Relaxed structures from a DFT study of the aqueous oxidation of the Si-Si bond of Si(OH)2F-SiH3 (a cluster model of silicon) by HO2⁻; 3 further explicit waters, multistep oxidation

They can include metastable forms and fragments. Learned potentials proposed many of the starting structures.

The reactants' complex (1 F, 12 H, 7 O and 2 Si atoms, charge -1, singlet), relaxed in B3LYP-D4 in a continuum of water:
22
pbc="F F F"
O 2.217 0.049 0.314
Si 0.899 -0.947 0.322
O -0.38 -0.269 -0.345
F 0.598 -1.239 1.914
Si 1.497 -3.025 -0.58
O 0.188 2.048 -1.431
O 1.179 2.485 -0.474
O -2.06 1.036 1.252
O -1.859 -1.687 -2.069
O -0.421 3.179 1.538
H 2.005 0.984 0.075
H -0.07 1.136 -1.071
H 2.721 -3.576 0.063
H 0.4 -4.013 -0.397
H 1.763 -2.897 -2.039
H 0.616 2.818 0.288
H -2.171 0.519 2.063
H -1.455 0.489 0.67
H -2.337 -2.335 -1.532
H -1.319 -1.166 -1.412
H -0.937 3.98 1.358
H -1.076 2.431 1.494

The products' complex (1 F, 12 H, 7 O and 2 Si atoms, charge -1, singlet), relaxed in B3LYP-D4 in a continuum of water:
22
pbc="F F F"
O -1.779 1.011 0.305
Si -0.579 1.493 -0.705
O 0.859 1.617 -0.074
F -1.123 2.925 -1.261
Si -1.364 -0.76 -2.707
O -0.607 0.538 -2.045
O 2.325 -0.549 -0.393
O 0.557 -2.312 0.713
O 1.18 1.383 2.532
O -0.824 -0.521 2.315
H -1.501 0.429 1.064
H 1.808 0.308 -0.279
H -1.22 -1.95 -1.83
H -2.808 -0.48 -2.903
H -0.732 -1.039 -4.017
H 3.11 -0.452 0.166
H -0.021 -2.591 -0.014
H 1.221 -1.707 0.29
H 0.904 2.207 2.959
H 1.062 1.543 1.545
H -0.356 -1.213 1.788
H -0.112 0.121 2.55

An intermediate (1 F, 12 H, 7 O and 2 Si atoms, charge -1, singlet), relaxed in B3LYP-D4 in a continuum of water:
22
pbc="F F F"
O -0.278 -0.493 -1.682
Si -1.211 -1.222 -0.471
O -2.856 -0.893 -0.557
F -1.451 -2.649 -1.427
Si -0.191 -2.609 1.149
O -1.597 1.397 0.408
O -0.896 0.139 0.685
O 1.422 1.017 1.767
O 2.421 2.598 -0.21
O 0.048 2.209 -1.594
H -1.021 1.818 -0.289
H -3.065 -0.03 -0.165
H -1.217 -3.518 1.741
H 0.833 -3.493 0.519
H 0.48 -1.932 2.294
H -0.252 -0.995 -2.51
H 1.95 0.248 2.029
H 0.592 0.637 1.374
H 2.151 1.994 0.529
H 3.168 2.155 -0.64
H 0.922 2.383 -1.17
H 0.048 1.241 -1.781
